Relaxed structures: Pm-3m FeCo(110) on Pnma GdScO3(100)

4 cells of FeCo(110) on 1 of GdScO3(100), with [001] along [001]; the film is strained by −1.1% and −3.6% in the plane and +2.6% along its normal. The learned potential PET-MAD placed the film on the substrate, for up to three pairs of terminations. DFT then relaxed up to 6 Å on each side of the interface, with the rest of the substrate held and the rest of the film rigid, and the same atoms of each slab alone.

The strained slab of Pm-3m FeCo(110) alone (24 Co and 24 Fe atoms), relaxed in r2SCAN+rVV10:
48
Lattice="5.4513 0 0 0 7.9097 0 0 0 24" pbc="T T F"
Fe 0.496 3.881 6.92
Fe 3.221 3.881 6.919
Fe 0.495 7.836 6.919
Fe 3.222 7.836 6.92
Co 1.859 1.903 7.038
Co 4.584 1.904 7.039
Co 1.859 5.859 7.039
Co 4.584 5.858 7.038
Fe 0.496 1.905 8.958
Fe 3.221 1.905 8.958
Co 1.859 3.883 8.976
Co 4.584 3.882 8.977
Fe 0.495 5.859 8.958
Fe 3.222 5.86 8.958
Co 1.858 7.837 8.977
Co 4.585 7.838 8.976
Co 1.859 1.903 11.005
Co 4.584 1.903 11.005
Fe 0.495 3.881 11.001
Fe 3.222 3.88 11.001
Co 1.859 5.857 11.005
Co 4.584 5.858 11.005
Fe 0.496 7.835 11.001
Fe 3.221 7.835 11.001
Fe 0.496 1.903 13.026
Fe 3.221 1.903 13.026
Co 1.859 3.881 13.026
Co 4.584 3.881 13.026
Fe 0.496 5.858 13.026
Fe 3.221 5.858 13.026
Co 1.859 7.836 13.026
Co 4.584 7.836 13.026
Co 1.859 1.903 15.077
Co 4.584 1.903 15.077
Fe 0.496 3.881 15.077
Fe 3.221 3.881 15.077
Co 1.859 5.858 15.077
Co 4.584 5.858 15.077
Fe 0.496 7.836 15.077
Fe 3.221 7.836 15.077
Fe 0.496 1.903 17.129
Fe 3.221 1.903 17.129
Co 1.859 3.881 17.129
Co 4.584 3.881 17.129
Fe 0.496 5.858 17.129
Fe 3.221 5.858 17.129
Co 1.859 7.836 17.129
Co 4.584 7.836 17.129
